Relaxed structures: GaAs0.625Sb0.375/In0.5Al0.125Ga0.375As on In0.375Al0.625As(001)

Each layer is strained to the substrate's lattice, and an alloy is one quasirandom cell.

Bulk In0.5Al0.125Ga0.375As, strained in its (001) plane (2 Al, 16 As, 6 Ga and 8 In atoms), relaxed in r2SCAN+rVV10:
32
Lattice="8.235 0 0 0 8.235 0 0 0 11.826" pbc="T T T"
Al 4.153 4.152 0.684
In 8.197 4.153 0.685
In 4.155 8.196 0.688
In 8.193 8.192 0.687
As 2.166 4.119 2.095
As 2.055 0.005 2.218
As 6.066 4.225 2.217
As 6.174 8.127 2.34
In 2.098 2.103 3.749
In 2.094 6.138 3.744
In 6.141 2.097 3.754
Ga 6.14 6.135 3.752
As 8.132 6.071 5.175
As 0.003 2.168 5.291
As 4.222 6.177 5.287
As 4.119 2.059 5.404
Ga 4.149 4.153 6.705
Ga 8.198 4.157 6.696
Al 4.152 8.203 6.713
In 8.199 8.202 6.706
As 2.057 4.22 8.024
As 6.173 4.122 8.131
As 2.164 8.128 8.127
As 6.069 0.004 8.234
Ga 2.095 6.14 9.542
In 2.094 2.089 9.557
Ga 6.142 2.093 9.564
Ga 6.146 6.148 9.553
As 0.004 6.172 10.861
As 8.129 2.055 10.973
As 4.12 6.067 10.974
As 4.228 2.162 11.087

A superlattice of the two layers (3 Al, 41 As, 31 Ga, 14 In and 7 Sb atoms), relaxed in r2SCAN:
96
Lattice="8.235 0 0 0 8.235 0 0 0 35.2009" pbc="T T T"
Ga 8.22 0.008 0.785
Ga 4.134 4.137 0.898
Ga 8.22 4.112 0.856
Ga 4.133 8.22 0.853
As 6.201 0.012 2.208
As 2.042 4.125 2.242
As 2.035 8.228 2.175
As 6.195 4.108 2.275
Ga 2.05 2.031 3.602
Ga 6.186 2.031 3.637
Ga 1.979 6.205 3.578
Ga 6.259 6.205 3.585
As 0.009 2.026 5.009
As 4.111 2.008 5.007
As 0.003 6.219 5.023
Sb 4.117 6.205 5.075
Ga 0.004 4.118 6.314
Ga 4.115 3.982 6.431
Ga 0.004 0.014 6.478
Ga 4.116 0.113 6.586
As 2.025 0.049 7.933
As 6.212 0.049 7.93
Sb 2.021 4.087 7.944
Sb 6.216 4.086 7.94
Ga 2.056 6.29 9.356
Ga 6.18 6.289 9.356
Ga 1.947 1.962 9.471
Ga 6.29 1.962 9.471
Sb 4.117 2.019 10.937
Sb 0.003 6.219 10.947
Sb 4.116 6.223 10.943
As 0.002 2.005 10.956
Ga 0.003 4.008 12.378
Ga 0.003 0.102 12.492
Ga 4.115 4.112 12.479
Ga 4.115 0.012 12.571
As 2.026 4.079 13.823
As 6.209 4.086 13.807
As 2.041 0.045 13.908
As 6.195 0.039 13.892
Ga 1.965 6.158 15.176
Ga 6.268 6.158 15.168
Ga 2.071 2.086 15.323
Ga 6.168 2.087 15.284
As 8.217 2.064 16.647
Sb 4.12 6.093 16.648
As 8.231 6.166 16.606
As 4.143 2.15 16.72
In 8.21 4.127 18.234
In 8.207 8.218 18.222
In 4.14 0.061 18.294
Al 4.138 4.044 18.272
As 2.156 4.094 19.68
As 2.035 0.015 19.805
As 6.075 4.181 19.77
As 6.193 8.146 19.894
In 2.079 2.098 21.35
In 6.16 2.086 21.346
In 2.097 6.133 21.306
Ga 6.136 6.127 21.288
As 8.126 6.065 22.729
As 4.228 6.174 22.843
As 0 2.164 22.898
As 4.121 2.053 22.975
Ga 4.149 4.151 24.269
Ga 8.192 4.165 24.274
Al 4.152 8.197 24.279
In 8.197 8.184 24.282
As 2.058 4.22 25.592
As 6.167 4.124 25.701
As 2.167 8.122 25.697
As 6.063 8.234 25.805
In 2.096 2.087 27.129
Ga 6.138 2.093 27.132
Ga 2.098 6.135 27.113
Ga 6.143 6.146 27.124
As 0.002 6.168 28.423
As 8.126 2.054 28.538
As 4.121 6.058 28.544
As 4.23 2.168 28.667
Al 4.158 4.158 30.099
In 8.193 4.153 30.074
In 4.156 8.188 30.072
In 8.186 8.188 30.073
As 2.154 4.127 31.492
As 6.081 4.242 31.631
As 2.055 8.231 31.59
As 6.17 8.11 31.728
In 2.091 2.091 33.117
In 6.148 2.084 33.121
In 2.071 6.149 33.139
Ga 6.162 6.148 33.19
As 8.153 6.149 34.642
As 0.002 2.086 34.669
As 4.197 6.164 34.676
As 4.119 2.074 34.751
